Relaxed structures from a DFT study of these cases:
- an O vacancy near the interface of amorphous SiO2 on amorphous InGaZnO4 (model 2)
- an O vacancy with added N near the interface of amorphous SiO2 on amorphous InGaZnO4 (model 2)

They can include metastable forms and reference structures, such as a clean host or a free molecule. Learned potentials proposed many of the starting structures, and made any amorphous part.

A periodic cell (Ga20In20NO149Si35Zn20, charge +1), relaxed in r2SCAN:
245
Lattice="11 0 0 0 11 0 0 0 26.7144" pbc="T T T"
In 0.038 9.136 0.104
O 3.47 9.039 0.151
Zn 9.297 1.274 0.272
O 7.377 1.65 0.253
In 8.681 6.278 0.34
N 7.323 3.159 0.375
Zn 10.765 3.684 0.697
O 6.67 6.923 0.831
O 6.745 9.604 0.917
O 9.813 10.582 1.021
Ga 2.65 10.565 1.135
Zn 2.597 7.545 1.216
Zn 6.145 0.587 1.309
O 9.722 7.867 1.38
Zn 2.444 2.594 1.73
O 3.905 6.263 1.699
O 4.368 0.067 1.777
O 1.477 9.245 1.828
O 9.733 2.498 1.959
O 1.107 4.121 2.071
O 9.063 5.327 2.146
O 1.735 0.894 2.199
In 8.387 9.299 2.331
Zn 10.669 0.701 2.516
In 7.866 3.401 2.493
Zn 10.655 6.697 2.62
In 5.65 6.639 2.668
O 3.717 3.4 2.837
O 1.489 6.889 2.948
O 6.6 1.84 3.208
In 2.799 5.228 3.199
Ga 4.635 10.247 3.441
O 7.46 7.596 3.472
O 6.709 5 3.631
O 8.982 10.841 3.553
In 10.989 3.537 3.743
Ga 1.707 8.627 3.651
O 3.603 8.746 3.703
O 6.442 10.144 3.755
Ga 8.428 5.906 3.932
Zn 4.83 2.375 3.988
Zn 1.978 0.828 4.327
O 0.211 1.605 4.308
O 9.098 4.048 4.415
O 4.414 6.225 4.445
O 3.929 0.602 4.487
Ga 7.381 0.653 4.478
O 10.004 6.716 4.509
O 0.968 10.013 4.638
O 1.532 4.601 5.048
Zn 10.109 0.079 5.188
Zn 6.918 8.633 5.154
Ga 5.705 5.09 5.351
Ga 3.738 7.698 5.493
O 4.549 3.593 5.564
O 1.819 7.755 5.552
O 8.662 1.351 5.66
O 5.069 8.984 5.978
Ga 2.751 3.59 6.125
O 6.67 6.688 6.095
O 8.35 9.559 6.092
O 6.218 0.942 6.204
In 0.263 6.296 6.162
O 2.38 1.763 6.28
In 9.063 3.243 6.448
O 7.028 4.188 6.416
In 4.343 0.043 6.515
Ga 1.111 9.452 6.481
O 4.018 6.639 7.046
O 0.002 10.938 6.955
O 9.551 5.282 7.128
Zn 7.904 0.376 7.311
Zn 6.18 2.646 7.297
Ga 7.737 5.761 7.325
O 2.725 9.85 7.253
Ga 0.904 1.458 7.423
O 10.922 3.008 7.439
O 10.884 8.283 7.439
Zn 5.608 7.712 7.51
Ga 9.065 8.812 7.583
O 2.823 4.091 7.881
O 8.059 2.251 8.145
O 1.082 6.06 8.197
O 8.193 7.378 8.338
Ga 2.987 5.929 8.368
O 4.454 0.596 8.575
Zn 0.068 4.45 8.754
O 8.383 10.099 8.785
Zn 3.358 2.481 8.852
O 5.412 3.036 9.012
O 1.69 1.401 9.088
O 7.186 5.224 9.067
O 5.429 8.717 9.059
Ga 0.67 7.795 9.234
In 3.554 9.695 9.175
O 2.583 7.727 9.54
Ga 8.601 2.675 9.836
O 4.167 5.725 9.819
Ga 8.711 6.153 9.813
Ga 5.656 4.62 9.927
O 0.505 9.557 10.022
Zn 9.832 10.552 10.034
O 9.971 1.486 10.159
O 9.482 4.363 10.166
O 10.322 7.054 10.224
In 7.031 8.934 10.319
In 5.264 1.318 10.446
Ga 0.705 1.964 10.511
O 3.676 2.622 10.834
O 1.032 3.802 10.792
O 7.352 2.131 11.117
Ga 3.703 7.065 11.129
O 3.498 10.582 11.056
O 7.879 7.104 11.176
O 6.09 10.606 11.329
O 8.724 9.728 11.53
Ga 2.729 3.902 11.64
In 1.57 10.102 11.728
O 5.906 4.719 11.756
Zn 10.56 4.645 11.924
O 5.302 7.85 11.87
O 0.914 1.09 12.097
O 2.975 5.667 12.226
In 9.656 7.931 12.246
O 2.704 8.252 12.269
In 7.622 0.38 12.466
Zn 6.921 3.371 12.686
O 10.773 6.282 12.84
In 6.69 6.395 12.773
In 4.392 9.629 12.767
Zn 1.468 7.011 13.141
O 0.288 9.065 13.271
O 2.585 3.391 13.409
O 6.162 1.828 13.501
O 8.081 4.725 13.531
O 10.343 3.457 13.623
O 8.162 7.574 13.83
O 2.433 10.477 13.792
O 8.985 0.742 13.863
In 0.95 2.081 13.893
In 3.47 5.041 14.249
O 5.603 10.462 14.201
O 5.277 6.189 14.407
Si 1.121 9.839 14.464
Si 9.171 4.093 14.585
Si 5.605 0.977 14.776
O 0.162 0.054 15.003
O 2.16 6.464 15.042
Si 9.519 10.99 15.156
O 4.149 1.506 15.275
O 8.938 9.508 15.337
O 8.289 3.033 15.446
Si 8.152 8.111 15.355
O 4.008 8.207 15.595
O 1.633 2.454 15.741
Si 5.288 7.215 15.698
O 1.411 8.878 15.722
O 9.837 5.02 15.763
O 6.584 8.134 15.791
Si 2.498 7.731 16.01
O 6.6 1.142 16.063
Si 3.152 2.393 16.164
O 3.868 3.966 16.162
O 9.193 0.798 16.512
Si 7.98 1.862 16.508
O 8.858 7.251 16.511
O 5.09 6.206 16.953
Si 9.361 5.839 17.081
Si 4.621 4.741 17.432
O 2.501 7.46 17.588
O 3.14 1.962 17.712
O 5.865 3.874 17.916
O 8.175 5.082 17.887
O 7.956 2.435 18.023
O 10.496 6.151 18.194
O 0.695 0.839 18.45
Si 7.368 3.845 18.524
O 3.58 4.864 18.637
Si 1.992 1.794 18.83
Si 2.516 7.935 19.13
O 1.389 3.216 19.307
O 2.911 9.486 19.329
O 9.801 9.824 19.281
Si 10.809 0.086 19.591
Si 10.814 6.566 19.73
O 1.076 7.565 19.742
O 2.841 1.074 20.02
O 3.594 7.102 19.983
O 7.353 3.916 20.147
Si 3.756 5.514 20.117
O 9.911 1.146 20.452
O 9.656 7.449 20.476
Si 2.509 10.562 20.483
O 0.106 5.189 20.556
Si 9.268 9.017 20.623
O 0.915 10.479 20.62
Si 1.252 4.04 20.69
O 5.243 5.335 20.66
O 2.647 4.799 21.043
O 7.678 9.08 20.999
Si 6.332 4.37 21.316
O 0.978 2.934 21.836
Si 9.436 0.574 21.902
O 9.822 9.951 21.892
O 3.15 10.273 21.912
O 5.563 3.118 21.979
O 7.817 0.535 22.076
Si 7.236 10.01 22.279
O 5.647 9.948 22.352
O 7.027 5.214 22.503
O 10.126 1.484 23.046
Si 4.306 10.574 22.975
Si 0.497 2.34 23.244
O 4.548 1.127 23.274
Si 5.041 2.627 23.416
O 9.331 4.731 23.61
Si 7.961 5.565 23.738
O 8.491 7.083 23.716
O 7.801 9.555 23.74
O 3.772 3.494 23.993
O 1.499 1.376 24.09
O 0.628 6.182 24.221
O 0.447 3.596 24.26
O 3.889 9.931 24.381
O 6.259 2.794 24.501
Si 10.631 4.936 24.541
Si 8.759 8.501 24.482
O 3.041 7.467 24.712
O 10.222 8.937 24.899
O 7.23 5.172 25.206
Si 1.823 6.55 25.273
Si 3.925 8.676 25.37
Si 3.427 3.843 25.54
O 5.491 8.234 25.51
Si 1.412 1.44 25.72
O 2.459 5.108 25.732
Si 6.412 3.792 25.779
O 8.049 8.111 25.93
O 10.137 5.043 26.112
O 4.869 4.123 26.246
O 0.011 2.018 26.307
O 2.632 2.532 26.257
O 1.67 10.956 26.291
O 1.181 7.286 26.558
Si 6.591 8.306 26.668

A periodic cell (Ga20In20NO149Si35Zn20, charge +1), relaxed in r2SCAN:
245
Lattice="11 0 0 0 11 0 0 0 26.7144" pbc="T T T"
In 0.042 9.126 0.115
O 3.508 9.113 0.17
Zn 9.154 1.346 0.309
In 8.531 6.154 0.314
O 7.166 2.159 0.397
Zn 10.774 3.704 0.696
O 6.893 9.857 0.799
O 6.649 7.217 0.907
O 9.775 10.639 1.008
Ga 2.637 10.589 1.132
Zn 2.664 7.589 1.229
Zn 6.13 0.722 1.319
O 9.687 7.836 1.339
Zn 2.438 2.599 1.733
O 3.934 6.261 1.705
O 4.362 0.125 1.78
O 1.468 9.256 1.835
O 9.631 2.526 1.904
O 1.089 4.12 2.106
O 1.724 0.9 2.213
O 9.004 5.314 2.191
In 8.406 9.314 2.292
Zn 10.661 0.733 2.476
Zn 10.665 6.677 2.535
In 5.666 6.691 2.671
In 7.965 3.382 2.802
O 3.663 3.387 2.913
O 1.49 6.891 2.943
O 6.594 1.855 3.243
In 2.816 5.254 3.189
Ga 4.614 10.268 3.422
O 7.474 7.636 3.511
Ga 1.688 8.63 3.648
O 8.958 10.847 3.562
O 6.73 5.023 3.665
O 3.594 8.757 3.691
O 6.414 10.143 3.748
In 0.08 3.597 3.844
Ga 8.444 5.995 3.936
Zn 4.806 2.373 4.036
Zn 1.961 0.836 4.32
O 0.185 1.624 4.265
O 4.43 6.243 4.442
O 3.917 0.602 4.503
Ga 7.367 0.617 4.509
O 9.166 4.074 4.488
O 10.052 6.731 4.482
O 0.958 10.026 4.637
O 1.56 4.644 5.092
Zn 10.105 0.108 5.172
Zn 6.902 8.656 5.165
Ga 5.706 5.116 5.372
Ga 3.731 7.706 5.488
O 4.566 3.606 5.607
O 1.818 7.774 5.553
O 8.654 1.38 5.656
O 5.056 8.985 5.987
O 6.669 6.701 6.112
O 8.325 9.586 6.11
O 6.216 0.939 6.203
Ga 2.765 3.609 6.155
In 0.256 6.327 6.177
O 2.356 1.79 6.259
O 7.04 4.196 6.418
In 4.345 0.03 6.519
In 9.07 3.251 6.504
Ga 1.102 9.47 6.477
O 10.99 10.959 6.942
O 4.016 6.626 7.032
O 9.555 5.305 7.138
Zn 7.91 0.386 7.323
Zn 6.174 2.658 7.288
Ga 7.743 5.774 7.332
O 2.711 9.869 7.261
Ga 0.907 1.464 7.427
O 10.876 8.298 7.435
O 10.934 3.021 7.464
Zn 5.596 7.709 7.518
Ga 9.055 8.826 7.592
O 2.813 4.096 7.914
O 8.052 2.249 8.162
O 1.085 6.073 8.199
Ga 2.991 5.945 8.375
O 8.189 7.391 8.351
O 4.459 0.6 8.572
Zn 0.123 4.445 8.796
O 8.382 10.107 8.797
Zn 3.366 2.476 8.86
O 5.415 3.038 9.01
O 1.702 1.39 9.084
O 7.2 5.218 9.066
O 5.425 8.722 9.059
Ga 0.672 7.8 9.233
In 3.551 9.701 9.177
O 2.588 7.726 9.531
O 4.192 5.74 9.807
Ga 8.724 6.145 9.814
Ga 8.607 2.67 9.853
Ga 5.667 4.62 9.926
O 0.506 9.558 10.017
Zn 9.826 10.546 10.055
O 9.98 1.48 10.15
O 9.488 4.355 10.176
O 10.329 7.05 10.222
In 7.031 8.916 10.32
In 5.279 1.318 10.445
Ga 0.713 1.95 10.507
O 3.683 2.61 10.836
O 1.038 3.794 10.772
O 7.355 2.117 11.124
Ga 3.717 7.058 11.127
O 3.497 10.579 11.055
O 7.884 7.088 11.175
O 6.088 10.595 11.318
O 8.72 9.71 11.537
Ga 2.733 3.891 11.636
In 1.572 10.088 11.726
O 5.91 4.705 11.753
Zn 10.558 4.63 11.928
O 5.314 7.843 11.867
O 0.919 1.077 12.09
O 2.986 5.654 12.214
In 9.657 7.917 12.251
O 2.711 8.239 12.256
In 7.602 0.355 12.481
Zn 6.926 3.359 12.692
O 10.78 6.269 12.833
In 6.694 6.38 12.772
In 4.392 9.617 12.761
Zn 1.474 6.999 13.132
O 0.302 9.043 13.265
O 2.574 3.381 13.4
O 6.144 1.822 13.495
O 8.091 4.716 13.521
O 10.351 3.449 13.613
O 9.004 0.721 13.835
O 8.164 7.551 13.826
O 2.447 10.455 13.785
In 0.945 2.065 13.888
In 3.47 5.024 14.243
O 5.614 10.452 14.183
O 5.279 6.17 14.399
Si 1.136 9.819 14.459
Si 9.178 4.082 14.577
Si 5.599 0.964 14.771
O 0.174 0.034 14.983
O 2.161 6.454 15.022
Si 9.532 10.966 15.131
O 4.146 1.483 15.286
Si 8.157 8.091 15.35
O 8.943 9.488 15.308
O 8.293 3.002 15.407
O 4.014 8.188 15.586
O 1.623 2.424 15.733
Si 5.291 7.192 15.694
O 1.421 8.864 15.72
O 9.837 4.999 15.765
O 6.59 8.11 15.787
O 6.612 1.111 16.041
Si 2.504 7.71 16.002
O 3.84 3.953 16.147
Si 3.139 2.374 16.166
O 9.208 0.772 16.483
Si 7.994 1.832 16.474
O 8.874 7.239 16.502
O 5.085 6.182 16.944
Si 9.352 5.822 17.083
Si 4.617 4.712 17.415
O 2.504 7.417 17.573
O 3.123 1.96 17.716
O 5.864 3.818 17.832
O 8.143 5.064 17.849
O 7.98 2.407 17.98
O 10.465 6.129 18.216
O 0.686 0.829 18.453
Si 7.356 3.802 18.467
O 3.602 4.824 18.64
Si 1.982 1.781 18.842
Si 2.524 7.903 19.114
O 1.385 3.199 19.337
O 2.915 9.458 19.293
O 9.765 9.838 19.312
Si 10.805 0.077 19.602
Si 10.808 6.564 19.745
O 1.083 7.545 19.725
O 2.839 1.042 20.014
O 3.607 7.073 19.962
O 7.323 3.822 20.076
Si 3.776 5.486 20.116
O 9.944 1.167 20.464
O 9.673 7.467 20.497
Si 2.513 10.522 20.459
O 0.112 5.19 20.573
O 0.919 10.434 20.6
Si 1.256 4.04 20.713
O 5.261 5.304 20.654
Si 9.264 9.029 20.67
O 2.662 4.786 21.046
O 7.681 9.081 21.076
Si 6.45 4.442 21.283
Si 9.427 0.613 21.905
O 0.983 2.954 21.877
O 9.827 9.992 21.917
O 3.174 10.207 21.873
O 7.804 0.572 22.039
O 7.381 5.444 22.124
O 5.791 3.298 22.196
Si 7.244 10.052 22.33
O 5.659 9.951 22.442
Si 4.287 10.615 22.948
O 4.506 1.2 23.05
O 10.085 1.542 23.053
Si 0.474 2.364 23.277
Si 5.127 2.607 23.476
Si 8.111 5.763 23.505
O 8.643 7.289 23.515
O 9.465 4.914 23.65
O 7.849 9.705 23.809
O 1.441 1.355 24.117
O 3.893 3.468 24.13
O 0.457 3.592 24.322
O 0.858 6.141 24.254
O 3.823 10.06 24.388
Si 8.821 8.595 24.461
O 6.272 2.47 24.629
Si 10.751 4.999 24.611
O 7.032 5.391 24.713
O 3.188 7.497 24.764
O 10.271 9.039 24.919
Si 2.012 6.529 25.336
Si 3.969 8.796 25.373
O 5.563 8.495 25.477
Si 1.318 1.421 25.742
Si 3.515 3.726 25.68
O 2.713 5.115 25.847
N 7.497 4.621 25.916
O 8.076 8.085 25.861
Si 6.466 3.247 26.048
O 10.33 5.15 26.186
O 10.92 2.004 26.333
O 2.526 2.503 26.311
O 1.594 10.942 26.323
O 4.908 3.587 26.535
O 1.299 7.296 26.57
Si 6.672 8.5 26.622

A periodic cell (Ga20In20NO149Si35Zn20, net moment 1 μB), relaxed in r2SCAN:
245
Lattice="11 0 0 0 11 0 0 0 26.7144" pbc="T T T"
In 0.115 9.034 0.034
O 6.995 1.424 0.092
In 8.737 6.176 0.089
Zn 9.003 0.994 0.167
O 3.484 9.062 0.164
Zn 10.64 3.446 0.603
N 6.759 3.989 0.797
O 6.887 7.07 0.865
O 6.954 9.655 0.997
O 9.824 10.451 1.013
Ga 2.592 10.575 1.13
O 9.887 7.656 1.203
Zn 2.711 7.602 1.287
Zn 6.125 0.376 1.504
O 3.832 6.087 1.575
O 9.466 2.286 1.664
Zn 2.29 2.659 1.764
In 5.729 5.619 1.764
O 1.45 9.239 1.823
O 4.281 10.986 1.855
O 9.06 5.197 1.961
O 1.642 0.919 2.135
O 0.898 4.144 2.051
Zn 10.911 6.274 2.176
In 8.635 9.142 2.32
Zn 10.575 0.759 2.434
In 7.877 3.259 2.576
O 3.666 3.406 2.82
O 1.57 6.885 2.89
O 6.528 1.727 3.191
In 2.856 5.272 3.287
Ga 4.55 10.158 3.514
O 8.954 10.827 3.537
O 6.718 5.057 3.558
Ga 1.593 8.619 3.635
Ga 8.557 5.879 3.708
O 8.026 7.65 3.672
O 3.468 8.715 3.739
O 6.362 10.068 3.784
In 0.006 3.782 3.936
Zn 4.762 2.308 3.965
O 0.167 1.744 4.21
Zn 1.895 0.859 4.262
O 8.954 3.883 4.328
O 10.376 6.043 4.26
Ga 7.339 0.538 4.479
O 3.829 0.582 4.487
O 4.322 6.185 4.498
O 0.882 10.049 4.615
Zn 10.11 0.202 5.125
O 1.647 4.612 5.111
Zn 6.921 8.547 5.073
Ga 5.72 5.17 5.229
Ga 3.681 7.69 5.448
O 4.616 3.558 5.546
O 1.714 7.794 5.54
O 8.583 1.325 5.65
O 4.981 9.017 5.945
Ga 2.839 3.584 6.148
In 0.29 6.301 6.148
O 6.588 6.747 6.113
O 8.209 9.594 6.148
O 6.135 0.956 6.206
O 2.359 1.784 6.294
In 8.951 3.237 6.404
O 6.997 4.255 6.379
In 4.265 0.051 6.515
Ga 1.045 9.493 6.467
O 10.952 10.998 6.922
O 9.509 5.32 7.06
O 3.895 6.765 7.093
Zn 6.067 2.713 7.201
Zn 7.803 0.38 7.302
Ga 7.687 5.812 7.301
O 2.634 9.894 7.287
Ga 0.865 1.506 7.41
O 10.848 3.038 7.359
O 10.826 8.323 7.447
Zn 5.526 7.793 7.472
Ga 9.004 8.856 7.591
O 2.844 4.116 7.894
O 7.991 2.271 8.123
O 1.032 6.073 8.2
O 8.176 7.396 8.346
Ga 2.942 5.95 8.39
O 4.393 0.613 8.588
Zn 10.911 4.506 8.637
O 8.333 10.127 8.821
Zn 3.315 2.497 8.88
O 5.386 3.066 8.981
O 1.624 1.469 9.09
O 7.161 5.244 9.054
O 5.388 8.74 9.068
Ga 0.621 7.821 9.236
In 3.507 9.701 9.178
O 2.522 7.74 9.583
Ga 8.562 2.699 9.799
O 4.13 5.747 9.84
Ga 8.67 6.182 9.81
Ga 5.625 4.645 9.91
Zn 9.795 10.585 10.042
O 9.466 4.384 10.132
O 0.455 9.574 10.05
O 9.932 1.519 10.163
O 10.291 7.062 10.24
In 7 8.96 10.314
In 5.278 1.349 10.4
Ga 0.66 2.003 10.536
O 3.689 2.643 10.852
O 1.03 3.81 10.874
O 7.33 2.154 11.1
O 3.457 10.585 11.062
Ga 3.67 7.086 11.151
O 7.853 7.131 11.182
O 6.064 10.637 11.326
O 8.701 9.747 11.55
Ga 2.737 3.912 11.672
O 5.904 4.747 11.742
In 1.54 10.111 11.747
Zn 10.568 4.685 11.912
O 5.279 7.874 11.882
O 0.882 1.101 12.11
In 9.639 7.953 12.248
O 2.965 5.684 12.261
O 2.687 8.27 12.307
In 7.607 0.402 12.464
Zn 6.921 3.401 12.665
In 6.67 6.42 12.775
In 4.379 9.664 12.764
O 10.757 6.309 12.857
Zn 1.447 7.042 13.184
O 0.284 9.073 13.313
O 2.615 3.404 13.445
O 6.2 1.856 13.508
O 8.076 4.739 13.54
O 10.342 3.472 13.623
O 8.153 7.585 13.84
O 2.428 10.506 13.81
O 8.974 0.739 13.87
In 0.956 2.107 13.901
O 5.613 10.492 14.192
In 3.462 5.078 14.277
O 5.277 6.219 14.424
Si 1.125 9.863 14.493
Si 9.175 4.109 14.586
Si 5.624 1.005 14.77
O 0.161 0.079 15.018
O 2.159 6.498 15.092
O 4.163 1.546 15.232
Si 9.518 10.997 15.163
Si 8.159 8.117 15.366
O 8.961 9.506 15.352
O 8.307 3.05 15.465
O 4.018 8.239 15.615
O 1.649 2.485 15.75
Si 5.295 7.245 15.714
O 9.858 5.038 15.755
O 6.592 8.165 15.807
O 1.428 8.916 15.763
O 6.599 1.169 16.073
Si 3.178 2.421 16.144
Si 2.514 7.767 16.056
O 3.895 3.994 16.177
O 9.186 0.798 16.52
Si 7.987 1.877 16.523
O 8.849 7.244 16.521
O 5.098 6.238 16.971
Si 9.41 5.851 17.087
Si 4.671 4.757 17.445
O 2.551 7.507 17.636
O 3.205 1.943 17.674
O 5.946 3.917 17.882
O 8.273 5.076 17.941
O 7.98 2.435 18.041
O 10.58 6.195 18.154
O 0.782 0.781 18.402
Si 7.421 3.854 18.553
O 3.672 4.836 18.686
Si 2.051 1.77 18.785
O 1.435 3.192 19.243
Si 2.587 7.92 19.2
O 9.901 9.763 19.245
O 2.997 9.461 19.444
Si 10.879 0.051 19.549
Si 10.874 6.548 19.716
O 1.146 7.534 19.796
O 2.916 1.083 19.977
O 3.663 7.056 20.023
O 7.382 3.917 20.168
Si 3.821 5.467 20.18
O 9.929 1.134 20.316
O 9.707 7.421 20.449
O 0.144 5.139 20.494
Si 2.576 10.604 20.524
Si 1.284 3.987 20.647
Si 9.314 8.989 20.593
O 0.977 10.521 20.633
O 5.277 5.286 20.794
O 2.67 4.742 21.045
O 7.721 9.039 20.955
Si 6.483 4.434 21.42
Si 9.389 0.603 21.759
O 1.002 2.841 21.753
O 9.832 9.994 21.819
O 7.766 0.538 21.852
O 3.219 10.454 21.969
O 5.807 3.187 22.197
Si 7.261 10.009 22.205
O 5.675 9.83 22.319
O 7.301 5.362 22.435
O 10.015 1.55 22.903
Si 4.421 10.558 23.019
Si 0.463 2.25 23.15
O 4.902 1.047 23.397
O 9.672 5.019 23.433
O 8.732 7.389 23.434
Si 5.261 2.596 23.578
Si 8.279 5.836 23.632
O 7.886 9.77 23.695
O 1.343 1.162 23.99
O 3.876 3.291 24.119
O 0.527 3.474 24.189
O 1.026 6.014 24.261
Si 8.883 8.693 24.389
O 3.9 9.859 24.364
Si 10.867 4.899 24.493
O 6.406 2.867 24.718
O 10.353 9.123 24.816
O 3.333 7.307 24.862
O 7.701 5.598 25.108
Si 2.128 6.359 25.403
Si 4.038 8.665 25.427
Si 1.14 1.221 25.618
Si 3.367 3.436 25.648
O 5.626 8.399 25.597
O 8.185 8.298 25.836
O 2.784 4.915 25.882
O 10.694 1.76 26.101
O 10.365 4.917 26.053
O 2.239 2.366 26.211
Si 6.257 2.805 26.331
O 1.542 10.799 26.266
O 4.633 2.961 26.596
O 1.366 7.135 26.597
Si 6.794 8.424 26.678

A periodic cell (Ga20In20NO149Si35Zn20, charge +2, net moment 1 μB), relaxed in r2SCAN:
245
Lattice="11 0 0 0 11 0 0 0 26.7144" pbc="T T T"
In 0.066 9.138 0.096
O 7.313 1.693 0.206
O 3.464 9.044 0.155
Zn 9.347 1.249 0.272
In 8.715 6.322 0.347
N 7.168 3.046 0.369
Zn 10.789 3.686 0.716
O 6.69 6.946 0.83
O 6.789 9.629 0.922
O 9.804 10.568 1.016
Ga 2.647 10.559 1.149
Zn 2.613 7.546 1.224
O 9.758 7.866 1.397
Zn 6.202 0.499 1.526
Zn 2.448 2.577 1.748
O 3.93 6.259 1.684
O 4.351 0.049 1.812
O 1.47 9.24 1.837
O 9.659 2.478 1.871
O 1.1 4.104 2.099
O 9.043 5.316 2.134
O 1.72 0.891 2.204
In 8.425 9.283 2.349
Zn 10.663 0.713 2.529
In 7.922 3.397 2.626
Zn 10.688 6.663 2.611
In 5.666 6.643 2.663
O 3.755 3.403 2.795
O 1.516 6.875 2.94
O 6.607 1.817 3.177
In 2.838 5.228 3.195
O 7.471 7.607 3.474
Ga 4.598 10.227 3.481
O 6.729 5 3.634
O 8.973 10.855 3.551
Ga 1.687 8.616 3.662
O 3.583 8.724 3.71
O 6.427 10.165 3.719
In 0.062 3.579 3.839
Ga 8.438 5.933 3.936
Zn 4.805 2.362 3.995
O 0.189 1.614 4.286
Zn 1.958 0.824 4.355
O 9.125 4.044 4.412
O 4.431 6.228 4.433
O 3.918 0.604 4.51
Ga 7.37 0.638 4.519
O 10.031 6.706 4.489
O 0.954 10.016 4.641
O 1.57 4.619 5.055
Zn 10.094 0.075 5.201
Zn 6.92 8.634 5.162
Ga 5.704 5.097 5.361
O 4.547 3.597 5.549
Ga 3.733 7.697 5.491
O 1.81 7.757 5.551
O 8.665 1.373 5.661
O 5.073 8.991 5.952
O 6.672 6.695 6.081
O 8.362 9.57 6.071
O 6.225 0.944 6.194
Ga 2.763 3.598 6.151
In 0.249 6.327 6.199
O 2.356 1.78 6.264
O 7.026 4.19 6.408
In 4.354 0.04 6.536
In 9.069 3.258 6.479
Ga 1.109 9.465 6.491
O 4.027 6.633 7.031
O 0.004 10.955 6.953
O 9.537 5.303 7.085
Zn 7.922 0.4 7.338
Zn 6.189 2.655 7.312
Ga 7.734 5.775 7.322
O 2.732 9.846 7.251
Ga 0.9 1.474 7.435
O 10.94 3.04 7.441
O 10.879 8.293 7.433
Zn 5.607 7.719 7.51
Ga 9.055 8.824 7.585
O 2.83 4.106 7.899
O 8.062 2.265 8.154
O 1.083 6.065 8.204
O 8.184 7.387 8.329
Ga 2.994 5.956 8.376
O 4.456 0.609 8.576
Zn 0.146 4.427 8.822
O 8.385 10.11 8.778
Zn 3.366 2.49 8.867
O 5.413 3.044 9.017
O 5.432 8.747 9.038
O 1.7 1.41 9.087
O 7.198 5.22 9.057
Ga 0.671 7.807 9.244
In 3.549 9.706 9.187
O 2.586 7.729 9.527
O 4.194 5.753 9.806
Ga 8.716 6.153 9.813
Ga 8.607 2.678 9.854
Ga 5.667 4.629 9.929
O 0.511 9.57 10.014
O 9.982 1.485 10.133
Zn 9.821 10.549 10.052
O 9.489 4.365 10.17
O 10.315 7.068 10.215
In 7.007 8.922 10.343
In 5.27 1.328 10.462
Ga 0.711 1.953 10.518
O 3.678 2.626 10.841
O 1.032 3.803 10.77
O 7.355 2.125 11.123
Ga 3.716 7.065 11.135
O 3.492 10.591 11.06
O 7.878 7.095 11.174
O 6.081 10.608 11.329
O 8.711 9.723 11.531
Ga 2.726 3.902 11.645
In 1.566 10.101 11.734
O 5.914 4.719 11.753
Zn 10.549 4.635 11.938
O 5.316 7.863 11.861
O 0.91 1.089 12.103
O 2.987 5.664 12.219
In 9.652 7.93 12.253
O 2.709 8.25 12.259
In 7.6 0.366 12.491
Zn 6.926 3.371 12.693
O 10.779 6.283 12.824
In 6.694 6.391 12.781
In 4.383 9.632 12.778
Zn 1.471 7.01 13.138
O 0.29 9.062 13.266
O 2.563 3.396 13.409
O 6.149 1.836 13.5
O 8.087 4.727 13.525
O 10.342 3.457 13.623
O 8.163 7.572 13.829
O 2.435 10.467 13.792
O 8.99 0.746 13.855
In 0.94 2.077 13.907
O 5.619 10.469 14.191
In 3.467 5.034 14.254
O 5.27 6.19 14.399
Si 1.12 9.835 14.466
Si 9.17 4.095 14.587
Si 5.602 0.981 14.779
O 0.163 0.054 14.996
O 2.156 6.465 15.028
Si 9.519 10.993 15.152
O 4.143 1.497 15.279
O 8.933 9.513 15.324
O 8.286 3.033 15.439
Si 8.151 8.113 15.355
O 4.004 8.206 15.588
O 1.631 2.448 15.749
Si 5.285 7.214 15.694
O 1.405 8.874 15.722
O 9.835 5.024 15.761
O 6.582 8.132 15.785
Si 2.494 7.726 16.003
O 6.6 1.144 16.06
Si 3.15 2.387 16.172
O 3.863 3.962 16.16
O 9.196 0.8 16.507
Si 7.982 1.862 16.505
O 8.864 7.259 16.509
O 5.087 6.203 16.946
Si 9.355 5.843 17.079
Si 4.617 4.74 17.429
O 2.493 7.441 17.577
O 3.143 1.961 17.721
O 5.857 3.868 17.913
O 8.158 5.089 17.872
O 7.96 2.439 18.017
O 10.484 6.142 18.2
O 0.693 0.844 18.453
Si 7.363 3.846 18.509
O 3.579 4.869 18.637
Si 1.993 1.794 18.837
Si 2.502 7.936 19.112
O 1.395 3.218 19.314
O 2.889 9.492 19.291
O 9.792 9.829 19.282
Si 10.804 0.089 19.59
Si 10.808 6.567 19.73
O 1.064 7.572 19.732
O 2.837 1.067 20.03
O 3.58 7.116 19.977
O 7.349 3.918 20.135
Si 3.754 5.53 20.11
O 9.908 1.15 20.455
O 9.652 7.449 20.483
Si 2.499 10.548 20.465
O 0.111 5.195 20.565
O 5.248 5.371 20.65
Si 9.265 9.019 20.622
O 0.906 10.476 20.621
Si 1.26 4.049 20.691
O 2.657 4.806 21.046
O 7.675 9.081 21.004
Si 6.317 4.375 21.285
O 0.987 2.943 21.844
Si 9.434 0.576 21.902
O 5.512 3.13 21.927
O 9.815 9.953 21.896
O 3.15 10.214 21.883
O 7.814 0.539 22.088
Si 7.24 10.011 22.282
O 5.652 9.944 22.378
O 7.023 5.184 22.497
O 10.124 1.487 23.05
Si 4.285 10.55 22.954
O 4.483 1.12 23.217
Si 0.5 2.334 23.239
Si 4.983 2.612 23.345
O 9.353 4.723 23.587
Si 7.983 5.552 23.698
O 8.488 7.072 23.725
O 7.814 9.553 23.744
O 3.75 3.493 23.979
O 1.498 1.361 24.086
O 0.631 6.174 24.243
O 0.458 3.584 24.272
O 6.223 2.766 24.425
O 3.867 9.931 24.374
Si 10.639 4.922 24.541
Si 8.774 8.499 24.474
O 3.056 7.453 24.734
O 10.24 8.917 24.9
O 7.252 5.112 25.178
Si 1.832 6.543 25.287
Si 3.926 8.685 25.374
Si 3.401 3.821 25.527
O 5.5 8.269 25.521
Si 1.414 1.422 25.711
Si 6.352 3.798 25.651
O 2.458 5.094 25.75
O 8.065 8.12 25.932
O 10.102 5.011 26.108
O 4.865 4.101 26.227
O 0.021 2.022 26.304
O 2.635 2.51 26.253
O 1.653 10.941 26.302
O 1.186 7.271 26.575
Si 6.608 8.332 26.669
